Relaxed structures from a DFT study of an adlayer of NH3 on Mo/N-terminated β-Mo2N(001)

They can include metastable forms and reference structures, such as a clean host or a free molecule. Learned potentials proposed many of the starting structures, and made any amorphous part.

A slab (H3Mo72N37), relaxed in rev-vdW-DF2 with the first 72 atoms held:
112
Lattice="12.0037 0 0 -3.0009 9.0027 0 0 0 27.5" pbc="T T F"
Mo 1.511 1.5 6
Mo 7.512 1.5 6
Mo -1.49 4.501 6
Mo 4.511 4.501 6
Mo 1.51 7.502 6
Mo 7.512 7.502 6
N 0.01 0 6.094
N 6.012 0 6.094
N 3.011 3.001 6.094
N 9.013 3.001 6.094
N 0.01 6.002 6.094
N 6.012 6.002 6.094
Mo 4.511 1.5 6.189
Mo 10.513 1.5 6.189
Mo 1.511 4.501 6.189
Mo 7.512 4.501 6.189
Mo -1.49 7.502 6.189
Mo 4.511 7.502 6.189
Mo 3.011 0 7.997
Mo 9.013 0 7.997
Mo 0.01 3.001 7.997
Mo 6.012 3.001 7.997
Mo 3.011 6.002 7.997
Mo 9.013 6.002 7.997
N 1.511 1.5 8.091
N 7.512 1.5 8.091
N -1.49 4.501 8.091
N 4.511 4.501 8.091
N 1.51 7.502 8.091
N 7.512 7.502 8.091
Mo 0.01 0 8.185
Mo 6.012 0 8.185
Mo 3.011 3.001 8.185
Mo 9.013 3.001 8.185
Mo 0.01 6.002 8.185
Mo 6.012 6.002 8.185
Mo 4.511 1.5 9.993
Mo 10.513 1.5 9.993
Mo 1.511 4.501 9.993
Mo 7.512 4.501 9.993
Mo -1.49 7.502 9.993
Mo 4.511 7.502 9.993
N 3.011 0 10.088
N 9.013 0 10.088
N 0.01 3.001 10.088
N 6.012 3.001 10.088
N 3.011 6.002 10.088
N 9.013 6.002 10.088
Mo 1.511 1.5 10.182
Mo 7.512 1.5 10.182
Mo -1.49 4.501 10.182
Mo 4.511 4.501 10.182
Mo 1.51 7.502 10.182
Mo 7.512 7.502 10.182
Mo 0.01 0 11.99
Mo 6.012 0 11.99
Mo 3.011 3.001 11.99
Mo 9.013 3.001 11.99
Mo 0.01 6.002 11.99
Mo 6.012 6.002 11.99
N 4.511 1.5 12.084
N 10.513 1.5 12.084
N 1.511 4.501 12.084
N 7.512 4.501 12.084
N -1.49 7.502 12.084
N 4.511 7.502 12.084
Mo 3.011 0 12.178
Mo 9.013 0 12.178
Mo 0.01 3.001 12.178
Mo 6.012 3.001 12.178
Mo 3.011 6.002 12.178
Mo 9.013 6.002 12.178
N 0.011 0 14.062
N 6.012 0.005 14.059
N 3.013 3 14.059
N 9.01 3.003 14.059
N 0.01 6.002 14.062
N 6.011 5.998 14.058
Mo 1.511 1.499 14.158
Mo 7.512 1.5 14.166
Mo -1.49 4.502 14.158
Mo 4.512 4.501 14.168
Mo 1.509 7.504 14.153
Mo 7.515 7.499 14.152
Mo 4.506 1.496 14.269
Mo 10.512 1.498 14.261
Mo 1.512 4.505 14.262
Mo 7.518 4.507 14.269
Mo -1.49 7.502 14.266
Mo 4.511 7.503 14.262
Mo 3.016 0.007 15.983
Mo 0.011 3.001 15.982
Mo 6.016 3.004 16.027
Mo 3.008 6.004 15.989
Mo 9.008 5.994 15.986
Mo 6.016 9.001 15.988
Mo 0.005 0.005 16.06
Mo 2.98 3 16.055
Mo 9.043 3.002 16.054
Mo 0.013 5.997 16.061
Mo 6.009 6.036 16.055
Mo 3.01 8.97 16.056
N 1.503 1.497 16.329
N 7.53 1.481 16.305
N -1.483 4.503 16.329
N 4.495 4.517 16.308
N 1.5 7.502 16.325
N 7.523 7.501 16.324
N 6.057 3.028 18.294
H 6.469 2.158 18.647
H 6.623 3.814 18.631
H 5.111 3.12 18.679

A slab (H3Mo72N37), relaxed in rev-vdW-DF2 with the first 72 atoms held:
112
Lattice="12.0037 0 0 -3.0009 9.0027 0 0 0 27.5" pbc="T T F"
Mo 1.511 1.5 6
Mo 7.512 1.5 6
Mo -1.49 4.501 6
Mo 4.511 4.501 6
Mo 1.51 7.502 6
Mo 7.512 7.502 6
N 0.01 0 6.094
N 6.012 0 6.094
N 3.011 3.001 6.094
N 9.013 3.001 6.094
N 0.01 6.002 6.094
N 6.012 6.002 6.094
Mo 4.511 1.5 6.189
Mo 10.513 1.5 6.189
Mo 1.511 4.501 6.189
Mo 7.512 4.501 6.189
Mo -1.49 7.502 6.189
Mo 4.511 7.502 6.189
Mo 3.011 0 7.997
Mo 9.013 0 7.997
Mo 0.01 3.001 7.997
Mo 6.012 3.001 7.997
Mo 3.011 6.002 7.997
Mo 9.013 6.002 7.997
N 1.511 1.5 8.091
N 7.512 1.5 8.091
N -1.49 4.501 8.091
N 4.511 4.501 8.091
N 1.51 7.502 8.091
N 7.512 7.502 8.091
Mo 0.01 0 8.185
Mo 6.012 0 8.185
Mo 3.011 3.001 8.185
Mo 9.013 3.001 8.185
Mo 0.01 6.002 8.185
Mo 6.012 6.002 8.185
Mo 4.511 1.5 9.993
Mo 10.513 1.5 9.993
Mo 1.511 4.501 9.993
Mo 7.512 4.501 9.993
Mo -1.49 7.502 9.993
Mo 4.511 7.502 9.993
N 3.011 0 10.088
N 9.013 0 10.088
N 0.01 3.001 10.088
N 6.012 3.001 10.088
N 3.011 6.002 10.088
N 9.013 6.002 10.088
Mo 1.511 1.5 10.182
Mo 7.512 1.5 10.182
Mo -1.49 4.501 10.182
Mo 4.511 4.501 10.182
Mo 1.51 7.502 10.182
Mo 7.512 7.502 10.182
Mo 0.01 0 11.99
Mo 6.012 0 11.99
Mo 3.011 3.001 11.99
Mo 9.013 3.001 11.99
Mo 0.01 6.002 11.99
Mo 6.012 6.002 11.99
N 4.511 1.5 12.084
N 10.513 1.5 12.084
N 1.511 4.501 12.084
N 7.512 4.501 12.084
N -1.49 7.502 12.084
N 4.511 7.502 12.084
Mo 3.011 0 12.178
Mo 9.013 0 12.178
Mo 0.01 3.001 12.178
Mo 6.012 3.001 12.178
Mo 3.011 6.002 12.178
Mo 9.013 6.002 12.178
N 6.012 6.002 14.019
N 0.01 -0.001 14.063
N 3.011 3.002 14.062
N 9.01 3.003 14.063
Mo 4.525 4.515 14.149
N 0.01 6.002 14.061
N 3.014 9.001 14.064
Mo 1.511 1.501 14.168
Mo 7.512 1.501 14.158
Mo -1.492 4.498 14.16
Mo 1.513 7.505 14.161
Mo 7.497 7.488 14.153
Mo 4.512 1.503 14.265
Mo 10.512 1.498 14.265
Mo 1.514 4.504 14.262
Mo 7.503 4.512 14.279
Mo -1.494 7.5 14.262
Mo 4.519 7.492 14.279
Mo 9.022 0.022 15.976
Mo 0.007 3.006 15.981
Mo 6.004 2.981 15.977
Mo 2.992 5.991 15.977
Mo 9.034 6.014 15.977
Mo 0.013 8.998 15.98
Mo 0.022 0.015 16.062
Mo 2.996 2.982 16.061
Mo 9.011 3.007 16.061
Mo 0.01 6.002 16.059
Mo 6.011 6.003 16.112
Mo 3.012 8.997 16.062
N 1.509 1.499 16.337
N 7.513 1.501 16.323
N -1.488 4.501 16.325
N 4.502 4.49 16.283
N 1.508 7.502 16.325
N 7.521 7.51 16.29
N 5.98 6 18.38
H 5.403 5.221 18.715
H 5.58 6.87 18.746
H 6.92 5.89 18.77

A slab (H3Mo72N37), relaxed in rev-vdW-DF2 with the first 72 atoms held:
112
Lattice="12.0037 0 0 -3.0009 9.0027 0 0 0 27.5" pbc="T T F"
Mo 1.511 1.5 6
Mo 7.512 1.5 6
Mo -1.49 4.501 6
Mo 4.511 4.501 6
Mo 1.51 7.502 6
Mo 7.512 7.502 6
N 0.01 0 6.094
N 6.012 0 6.094
N 3.011 3.001 6.094
N 9.013 3.001 6.094
N 0.01 6.002 6.094
N 6.012 6.002 6.094
Mo 4.511 1.5 6.189
Mo 10.513 1.5 6.189
Mo 1.511 4.501 6.189
Mo 7.512 4.501 6.189
Mo -1.49 7.502 6.189
Mo 4.511 7.502 6.189
Mo 3.011 0 7.997
Mo 9.013 0 7.997
Mo 0.01 3.001 7.997
Mo 6.012 3.001 7.997
Mo 3.011 6.002 7.997
Mo 9.013 6.002 7.997
N 1.511 1.5 8.091
N 7.512 1.5 8.091
N -1.49 4.501 8.091
N 4.511 4.501 8.091
N 1.51 7.502 8.091
N 7.512 7.502 8.091
Mo 0.01 0 8.185
Mo 6.012 0 8.185
Mo 3.011 3.001 8.185
Mo 9.013 3.001 8.185
Mo 0.01 6.002 8.185
Mo 6.012 6.002 8.185
Mo 4.511 1.5 9.993
Mo 10.513 1.5 9.993
Mo 1.511 4.501 9.993
Mo 7.512 4.501 9.993
Mo -1.49 7.502 9.993
Mo 4.511 7.502 9.993
N 3.011 0 10.088
N 9.013 0 10.088
N 0.01 3.001 10.088
N 6.012 3.001 10.088
N 3.011 6.002 10.088
N 9.013 6.002 10.088
Mo 1.511 1.5 10.182
Mo 7.512 1.5 10.182
Mo -1.49 4.501 10.182
Mo 4.511 4.501 10.182
Mo 1.51 7.502 10.182
Mo 7.512 7.502 10.182
Mo 0.01 0 11.99
Mo 6.012 0 11.99
Mo 3.011 3.001 11.99
Mo 9.013 3.001 11.99
Mo 0.01 6.002 11.99
Mo 6.012 6.002 11.99
N 4.511 1.5 12.084
N 10.513 1.5 12.084
N 1.511 4.501 12.084
N 7.512 4.501 12.084
N -1.49 7.502 12.084
N 4.511 7.502 12.084
Mo 3.011 0 12.178
Mo 9.013 0 12.178
Mo 0.01 3.001 12.178
Mo 6.012 3.001 12.178
Mo 3.011 6.002 12.178
Mo 9.013 6.002 12.178
N 6.012 6.002 14.019
N 3.011 3.002 14.063
N 9.009 3.003 14.063
N 0.01 6.002 14.061
Mo 7.498 7.489 14.149
N -2.992 9.002 14.062
N 3.013 9 14.063
Mo 1.51 1.5 14.168
Mo 7.512 1.5 14.158
Mo -1.493 4.499 14.161
Mo 4.526 4.516 14.153
Mo 1.512 7.506 14.161
Mo 4.512 1.503 14.265
Mo 10.512 1.498 14.265
Mo 1.513 4.503 14.262
Mo 7.503 4.512 14.279
Mo -1.495 7.5 14.262
Mo 4.519 7.492 14.279
Mo 9.021 0.02 15.976
Mo 0.007 3.006 15.981
Mo 6.002 2.978 15.977
Mo 2.989 5.989 15.977
Mo 9.032 6.012 15.977
Mo 0.013 8.998 15.981
Mo 0.025 0.018 16.061
Mo 2.999 2.986 16.062
Mo 9.011 3.007 16.061
Mo 0.009 6.003 16.059
Mo 6.011 6.003 16.112
Mo 3.013 8.997 16.062
N 1.512 1.502 16.337
N 7.513 1.5 16.323
N -1.488 4.501 16.325
N 4.504 4.492 16.29
N 1.508 7.502 16.325
N 7.523 7.512 16.284
N 6.009 6.035 18.38
H 5.153 6.464 18.743
H 6.807 6.583 18.718
H 6.084 5.09 18.77

A slab (H12Mo72N40), relaxed in rev-vdW-DF2 with the first 72 atoms held:
124
Lattice="12.0037 0 0 -3.0009 9.0027 0 0 0 27.5" pbc="T T F"
Mo 1.511 1.5 6
Mo 7.512 1.5 6
Mo -1.49 4.501 6
Mo 4.511 4.501 6
Mo 1.51 7.502 6
Mo 7.512 7.502 6
N 0.01 0 6.094
N 6.012 0 6.094
N 3.011 3.001 6.094
N 9.013 3.001 6.094
N 0.01 6.002 6.094
N 6.012 6.002 6.094
Mo 4.511 1.5 6.189
Mo 10.513 1.5 6.189
Mo 1.511 4.501 6.189
Mo 7.512 4.501 6.189
Mo -1.49 7.502 6.189
Mo 4.511 7.502 6.189
Mo 3.011 0 7.997
Mo 9.013 0 7.997
Mo 0.01 3.001 7.997
Mo 6.012 3.001 7.997
Mo 3.011 6.002 7.997
Mo 9.013 6.002 7.997
N 1.511 1.5 8.091
N 7.512 1.5 8.091
N -1.49 4.501 8.091
N 4.511 4.501 8.091
N 1.51 7.502 8.091
N 7.512 7.502 8.091
Mo 0.01 0 8.185
Mo 6.012 0 8.185
Mo 3.011 3.001 8.185
Mo 9.013 3.001 8.185
Mo 0.01 6.002 8.185
Mo 6.012 6.002 8.185
Mo 4.511 1.5 9.993
Mo 10.513 1.5 9.993
Mo 1.511 4.501 9.993
Mo 7.512 4.501 9.993
Mo -1.49 7.502 9.993
Mo 4.511 7.502 9.993
N 3.011 0 10.088
N 9.013 0 10.088
N 0.01 3.001 10.088
N 6.012 3.001 10.088
N 3.011 6.002 10.088
N 9.013 6.002 10.088
Mo 1.511 1.5 10.182
Mo 7.512 1.5 10.182
Mo -1.49 4.501 10.182
Mo 4.511 4.501 10.182
Mo 1.51 7.502 10.182
Mo 7.512 7.502 10.182
Mo 0.01 0 11.99
Mo 6.012 0 11.99
Mo 3.011 3.001 11.99
Mo 9.013 3.001 11.99
Mo 0.01 6.002 11.99
Mo 6.012 6.002 11.99
N 4.511 1.5 12.084
N 10.513 1.5 12.084
N 1.511 4.501 12.084
N 7.512 4.501 12.084
N -1.49 7.502 12.084
N 4.511 7.502 12.084
Mo 3.011 0 12.178
Mo 9.013 0 12.178
Mo 0.01 3.001 12.178
Mo 6.012 3.001 12.178
Mo 3.011 6.002 12.178
Mo 9.013 6.002 12.178
N 6.01 0.004 14.019
N 0.007 6.007 14.021
N -2.987 8.999 14.018
Mo 1.503 1.489 14.141
N 3.013 2.998 14.06
N 9.012 3 14.061
N 6.01 6.002 14.056
Mo 1.506 7.503 14.13
Mo 7.528 7.512 14.141
Mo 7.504 1.49 14.164
Mo -1.476 4.515 14.15
Mo 4.507 4.5 14.161
Mo 4.508 1.48 14.282
Mo 10.52 1.488 14.271
Mo 1.502 4.511 14.274
Mo 7.521 4.509 14.266
Mo -1.49 7.502 14.292
Mo 4.502 7.512 14.268
Mo 3.027 0.025 15.977
Mo 0.015 2.995 15.967
Mo 6.015 3.019 16.007
Mo 3.014 5.993 15.972
Mo 8.977 5.966 15.975
Mo 6.019 9 15.972
Mo 2.991 3.01 16.063
Mo 9.045 2.989 16.064
Mo -0.006 5.984 16.105
Mo 5.995 6.036 16.056
Mo -2.993 8.998 16.105
Mo 3.033 8.99 16.099
N 1.504 7.501 16.249
N 1.509 1.503 16.277
N 7.533 1.499 16.287
N -1.496 4.491 16.292
N 4.5 4.516 16.296
N 7.515 7.493 16.284
N 6.015 3.103 18.273
N 11.932 0.086 18.369
N 0.054 5.876 18.373
N 3.169 8.79 18.368
H 5.876 4.083 18.548
H 11.219 0.77 18.646
H 3.337 7.793 18.558
H 6.985 0.298 18.731
H 0.835 0.384 18.75
H 5.243 2.549 18.662
H 6.913 2.791 18.659
H 0.886 5.349 18.663
H -0.779 5.376 18.709
H 0.077 6.805 18.808
H 8.682 8.177 18.767
H 5.324 0.079 18.874

A slab (H12Mo72N40), relaxed in rev-vdW-DF2 with the first 72 atoms held:
124
Lattice="12.0037 0 0 -3.0009 9.0027 0 0 0 27.5" pbc="T T F"
Mo 1.511 1.5 6
Mo 7.512 1.5 6
Mo -1.49 4.501 6
Mo 4.511 4.501 6
Mo 1.51 7.502 6
Mo 7.512 7.502 6
N 0.01 0 6.094
N 6.012 0 6.094
N 3.011 3.001 6.094
N 9.013 3.001 6.094
N 0.01 6.002 6.094
N 6.012 6.002 6.094
Mo 4.511 1.5 6.189
Mo 10.513 1.5 6.189
Mo 1.511 4.501 6.189
Mo 7.512 4.501 6.189
Mo -1.49 7.502 6.189
Mo 4.511 7.502 6.189
Mo 3.011 0 7.997
Mo 9.013 0 7.997
Mo 0.01 3.001 7.997
Mo 6.012 3.001 7.997
Mo 3.011 6.002 7.997
Mo 9.013 6.002 7.997
N 1.511 1.5 8.091
N 7.512 1.5 8.091
N -1.49 4.501 8.091
N 4.511 4.501 8.091
N 1.51 7.502 8.091
N 7.512 7.502 8.091
Mo 0.01 0 8.185
Mo 6.012 0 8.185
Mo 3.011 3.001 8.185
Mo 9.013 3.001 8.185
Mo 0.01 6.002 8.185
Mo 6.012 6.002 8.185
Mo 4.511 1.5 9.993
Mo 10.513 1.5 9.993
Mo 1.511 4.501 9.993
Mo 7.512 4.501 9.993
Mo -1.49 7.502 9.993
Mo 4.511 7.502 9.993
N 3.011 0 10.088
N 9.013 0 10.088
N 0.01 3.001 10.088
N 6.012 3.001 10.088
N 3.011 6.002 10.088
N 9.013 6.002 10.088
Mo 1.511 1.5 10.182
Mo 7.512 1.5 10.182
Mo -1.49 4.501 10.182
Mo 4.511 4.501 10.182
Mo 1.51 7.502 10.182
Mo 7.512 7.502 10.182
Mo 0.01 0 11.99
Mo 6.012 0 11.99
Mo 3.011 3.001 11.99
Mo 9.013 3.001 11.99
Mo 0.01 6.002 11.99
Mo 6.012 6.002 11.99
N 4.511 1.5 12.084
N 10.513 1.5 12.084
N 1.511 4.501 12.084
N 7.512 4.501 12.084
N -1.49 7.502 12.084
N 4.511 7.502 12.084
Mo 3.011 0 12.178
Mo 9.013 0 12.178
Mo 0.01 3.001 12.178
Mo 6.012 3.001 12.178
Mo 3.011 6.002 12.178
Mo 9.013 6.002 12.178
N 6.009 0.004 14.019
N 0.007 6.006 14.021
N -2.987 8.999 14.018
Mo 1.503 1.49 14.14
N 3.013 2.998 14.06
N 9.012 3 14.061
N 6.01 6.002 14.055
Mo 1.506 7.502 14.131
Mo 7.528 7.512 14.142
Mo 7.504 1.489 14.164
Mo -1.477 4.515 14.151
Mo 4.507 4.5 14.161
Mo 4.509 1.48 14.281
Mo 10.519 1.488 14.271
Mo 1.502 4.511 14.274
Mo 7.521 4.51 14.267
Mo -1.49 7.502 14.292
Mo 4.502 7.512 14.268
Mo 3.027 0.025 15.977
Mo 0.014 2.995 15.967
Mo 6.014 3.018 16.006
Mo 3.014 5.992 15.972
Mo 8.977 5.967 15.976
Mo 6.019 9 15.973
Mo 2.991 3.009 16.063
Mo 9.045 2.99 16.063
Mo -0.006 5.984 16.105
Mo 5.995 6.038 16.056
Mo -2.994 8.998 16.105
Mo 3.033 8.991 16.1
N 1.504 7.501 16.249
N 1.509 1.503 16.277
N 7.533 1.498 16.286
N -1.495 4.491 16.293
N 4.5 4.516 16.296
N 7.515 7.493 16.284
N 6.026 3.115 18.27
N 11.932 0.089 18.368
N 0.049 5.883 18.375
N 3.162 8.795 18.368
H 5.902 4.1 18.537
H 11.214 0.769 18.644
H 3.308 7.796 18.565
H 6.986 0.289 18.732
H 0.832 0.393 18.749
H 5.251 2.573 18.672
H 6.923 2.795 18.651
H 0.869 5.34 18.67
H -0.795 5.404 18.711
H 0.093 6.814 18.803
H 8.686 8.179 18.768
H 5.322 0.104 18.87

A slab (H12Mo72N40), relaxed in rev-vdW-DF2 with the first 72 atoms held:
124
Lattice="12.0037 0 0 -3.0009 9.0027 0 0 0 27.5" pbc="T T F"
Mo 1.511 1.5 6
Mo 7.512 1.5 6
Mo -1.49 4.501 6
Mo 4.511 4.501 6
Mo 1.51 7.502 6
Mo 7.512 7.502 6
N 0.01 0 6.094
N 6.012 0 6.094
N 3.011 3.001 6.094
N 9.013 3.001 6.094
N 0.01 6.002 6.094
N 6.012 6.002 6.094
Mo 4.511 1.5 6.189
Mo 10.513 1.5 6.189
Mo 1.511 4.501 6.189
Mo 7.512 4.501 6.189
Mo -1.49 7.502 6.189
Mo 4.511 7.502 6.189
Mo 3.011 0 7.997
Mo 9.013 0 7.997
Mo 0.01 3.001 7.997
Mo 6.012 3.001 7.997
Mo 3.011 6.002 7.997
Mo 9.013 6.002 7.997
N 1.511 1.5 8.091
N 7.512 1.5 8.091
N -1.49 4.501 8.091
N 4.511 4.501 8.091
N 1.51 7.502 8.091
N 7.512 7.502 8.091
Mo 0.01 0 8.185
Mo 6.012 0 8.185
Mo 3.011 3.001 8.185
Mo 9.013 3.001 8.185
Mo 0.01 6.002 8.185
Mo 6.012 6.002 8.185
Mo 4.511 1.5 9.993
Mo 10.513 1.5 9.993
Mo 1.511 4.501 9.993
Mo 7.512 4.501 9.993
Mo -1.49 7.502 9.993
Mo 4.511 7.502 9.993
N 3.011 0 10.088
N 9.013 0 10.088
N 0.01 3.001 10.088
N 6.012 3.001 10.088
N 3.011 6.002 10.088
N 9.013 6.002 10.088
Mo 1.511 1.5 10.182
Mo 7.512 1.5 10.182
Mo -1.49 4.501 10.182
Mo 4.511 4.501 10.182
Mo 1.51 7.502 10.182
Mo 7.512 7.502 10.182
Mo 0.01 0 11.99
Mo 6.012 0 11.99
Mo 3.011 3.001 11.99
Mo 9.013 3.001 11.99
Mo 0.01 6.002 11.99
Mo 6.012 6.002 11.99
N 4.511 1.5 12.084
N 10.513 1.5 12.084
N 1.511 4.501 12.084
N 7.512 4.501 12.084
N -1.49 7.502 12.084
N 4.511 7.502 12.084
Mo 3.011 0 12.178
Mo 9.013 0 12.178
Mo 0.01 3.001 12.178
Mo 6.012 3.001 12.178
Mo 3.011 6.002 12.178
Mo 9.013 6.002 12.178
N 3.008 3.006 14.021
N 9.01 3.006 14.021
N 0.012 5.997 14.021
N 6.014 5.997 14.021
N 0.01 0 14.063
N 6.012 0 14.063
Mo 1.518 1.51 14.148
Mo 7.519 1.51 14.148
Mo -1.49 4.501 14.147
Mo 4.511 4.501 14.147
Mo 1.502 7.493 14.148
Mo 7.504 7.493 14.148
Mo 4.505 1.512 14.274
Mo 10.506 1.512 14.274
Mo 1.51 4.501 14.286
Mo 7.512 4.501 14.286
Mo -1.484 7.491 14.274
Mo 4.517 7.491 14.274
Mo 3.01 0 15.965
Mo 9.012 0.001 15.965
Mo 0 2.987 15.969
Mo 6.002 2.987 15.969
Mo 3.019 6.016 15.969
Mo 9.021 6.016 15.969
Mo 0.009 0 16.071
Mo 6.011 0.001 16.071
Mo 2.999 2.99 16.104
Mo 9.001 2.991 16.104
Mo 0.022 6.014 16.105
Mo 6.023 6.013 16.105
N 1.504 1.492 16.281
N 7.505 1.492 16.281
N -1.491 4.502 16.265
N 4.511 4.502 16.265
N 1.517 7.511 16.282
N 7.519 7.511 16.282
N 3.058 2.867 18.374
N 9.062 2.866 18.374
N -0.04 6.135 18.374
N 5.963 6.135 18.374
H 2.238 2.341 18.7
H 8.241 2.34 18.701
H 3.904 2.359 18.661
H 9.907 2.357 18.661
H -0.883 6.647 18.663
H 5.121 6.647 18.662
H 0.782 6.656 18.704
H 6.786 6.656 18.704
H 3.055 3.791 18.82
H 9.058 3.789 18.82
H -0.042 5.21 18.815
H 5.961 5.209 18.816

A slab (H18Mo72N42), relaxed in rev-vdW-DF2 with the first 72 atoms held:
132
Lattice="12.0037 0 0 -3.0009 9.0027 0 0 0 27.5" pbc="T T F"
Mo 1.511 1.5 6
Mo 7.512 1.5 6
Mo -1.49 4.501 6
Mo 4.511 4.501 6
Mo 1.51 7.502 6
Mo 7.512 7.502 6
N 0.01 0 6.094
N 6.012 0 6.094
N 3.011 3.001 6.094
N 9.013 3.001 6.094
N 0.01 6.002 6.094
N 6.012 6.002 6.094
Mo 4.511 1.5 6.189
Mo 10.513 1.5 6.189
Mo 1.511 4.501 6.189
Mo 7.512 4.501 6.189
Mo -1.49 7.502 6.189
Mo 4.511 7.502 6.189
Mo 3.011 0 7.997
Mo 9.013 0 7.997
Mo 0.01 3.001 7.997
Mo 6.012 3.001 7.997
Mo 3.011 6.002 7.997
Mo 9.013 6.002 7.997
N 1.511 1.5 8.091
N 7.512 1.5 8.091
N -1.49 4.501 8.091
N 4.511 4.501 8.091
N 1.51 7.502 8.091
N 7.512 7.502 8.091
Mo 0.01 0 8.185
Mo 6.012 0 8.185
Mo 3.011 3.001 8.185
Mo 9.013 3.001 8.185
Mo 0.01 6.002 8.185
Mo 6.012 6.002 8.185
Mo 4.511 1.5 9.993
Mo 10.513 1.5 9.993
Mo 1.511 4.501 9.993
Mo 7.512 4.501 9.993
Mo -1.49 7.502 9.993
Mo 4.511 7.502 9.993
N 3.011 0 10.088
N 9.013 0 10.088
N 0.01 3.001 10.088
N 6.012 3.001 10.088
N 3.011 6.002 10.088
N 9.013 6.002 10.088
Mo 1.511 1.5 10.182
Mo 7.512 1.5 10.182
Mo -1.49 4.501 10.182
Mo 4.511 4.501 10.182
Mo 1.51 7.502 10.182
Mo 7.512 7.502 10.182
Mo 0.01 0 11.99
Mo 6.012 0 11.99
Mo 3.011 3.001 11.99
Mo 9.013 3.001 11.99
Mo 0.01 6.002 11.99
Mo 6.012 6.002 11.99
N 4.511 1.5 12.084
N 10.513 1.5 12.084
N 1.511 4.501 12.084
N 7.512 4.501 12.084
N -1.49 7.502 12.084
N 4.511 7.502 12.084
Mo 3.011 0 12.178
Mo 9.013 0 12.178
Mo 0.01 3.001 12.178
Mo 6.012 3.001 12.178
Mo 3.011 6.002 12.178
Mo 9.013 6.002 12.178
N 6.012 -0.001 14.024
N 3.01 3.002 14.022
N 9.013 3 14.022
N 0.009 6.003 14.026
N 6.011 6.002 14.024
N -2.99 9.001 14.026
Mo 1.513 1.501 14.142
Mo 7.514 1.5 14.136
Mo -1.493 4.5 14.142
Mo 4.51 4.502 14.135
Mo 1.512 7.503 14.15
Mo 7.511 7.502 14.15
Mo 4.511 1.5 14.285
Mo 10.512 1.499 14.283
Mo 1.511 4.503 14.283
Mo 7.513 4.502 14.285
Mo -1.49 7.502 14.285
Mo 4.511 7.502 14.284
Mo 9.008 0 15.963
Mo 0.01 3.001 15.961
Mo 6.012 3.001 15.964
Mo 3.016 6.002 15.963
Mo 9.019 6.008 15.964
Mo 0.004 8.997 15.964
Mo 0.004 0.004 16.105
Mo 3.008 2.999 16.102
Mo 9.016 3.002 16.102
Mo 0.016 5.998 16.105
Mo 6.017 6.004 16.104
Mo 3.006 9 16.104
N 1.509 1.498 16.26
N 7.511 1.501 16.253
N -1.489 4.503 16.26
N 4.513 4.501 16.253
N 1.511 7.5 16.27
N 7.512 7.504 16.27
N 5.954 0.097 18.382
N 11.955 0.092 18.385
N 3.09 2.951 18.381
N 8.935 3.054 18.381
N 0.068 5.908 18.385
N 6.07 5.904 18.382
H 0.065 1.071 18.685
H 6.064 1.082 18.667
H 2.728 2.054 18.731
H 4.074 3.029 18.677
H 7.953 2.959 18.679
H 9.281 3.96 18.727
H -0.035 4.927 18.683
H 5.964 4.918 18.666
H 0.973 6.25 18.735
H 6.98 6.232 18.732
H 2.041 8.775 18.732
H 8.043 8.764 18.732
H 9.485 2.306 18.822
H 2.556 3.711 18.82
H -0.681 6.461 18.822
H 5.328 6.454 18.83
H -2.31 8.531 18.823
H 3.693 8.545 18.83
